Relaxed structures from a DFT study of gaseous Si(NEt2); name: (diethylamido)silicon

They can include metastable forms and fragments. An ion may have rearranged or come apart. Learned potentials proposed many of the starting structures.

The neutral form of Si(NEt2) (4 C, 10 H, 1 N and 1 Si atoms, doublet), relaxed in ωB97X-D3(BJ):
16
pbc="F F F"
Si 1.441 0.157 -2.398
C 0.155 -1.833 0.656
C -0.277 -1.095 -0.608
N 0.566 0.06 -0.938
C 0.605 1.13 0.066
C -0.754 1.769 0.338
H 1.212 -2.135 0.587
H 0.033 -1.216 1.56
H -0.454 -2.74 0.791
H -0.233 -1.78 -1.47
H -1.33 -0.776 -0.516
H 1.034 0.744 1.008
H 1.305 1.893 -0.306
H -1.204 2.136 -0.598
H -1.459 1.064 0.804
H -0.64 2.623 1.024

The cation of Si(NEt2) (4 C, 10 H, 1 N and 1 Si atoms, charge +1, singlet), relaxed in ωB97X-D3(BJ):
16
pbc="F F F"
Si 1.221 -0.087 1.269
C 0.022 2.354 0.662
C -0.565 1.278 -0.241
N 0.072 -0.007 0.081
C -0.315 -1.215 -0.66
C 0.496 -2.392 -0.136
H -0.175 2.14 1.731
H 1.111 2.469 0.502
H -0.423 3.339 0.461
H -1.652 1.18 -0.094
H -0.386 1.505 -1.304
H -0.129 -1.046 -1.733
H -1.396 -1.381 -0.526
H 1.581 -2.237 -0.289
H 0.295 -2.577 0.937
H 0.242 -3.324 -0.66

The anion of Si(NEt2) (4 C, 10 H, 1 N and 1 Si atoms, charge -1, triplet), relaxed in ωB97X-D3(BJ):
16
pbc="F F F"
Si 1.391 0.14 -2.319
C 0.381 -2.047 0.574
C -0.32 -1.112 -0.42
N 0.46 0.048 -0.777
C 0.459 1.127 0.183
C -0.798 2.005 0.124
H 1.332 -2.395 0.141
H 0.611 -1.529 1.521
H -0.244 -2.927 0.814
H -0.535 -1.676 -1.345
H -1.31 -0.819 -0.006
H 0.587 0.743 1.22
H 1.342 1.76 -0.015
H -0.892 2.442 -0.883
H -1.709 1.416 0.324
H -0.756 2.824 0.865
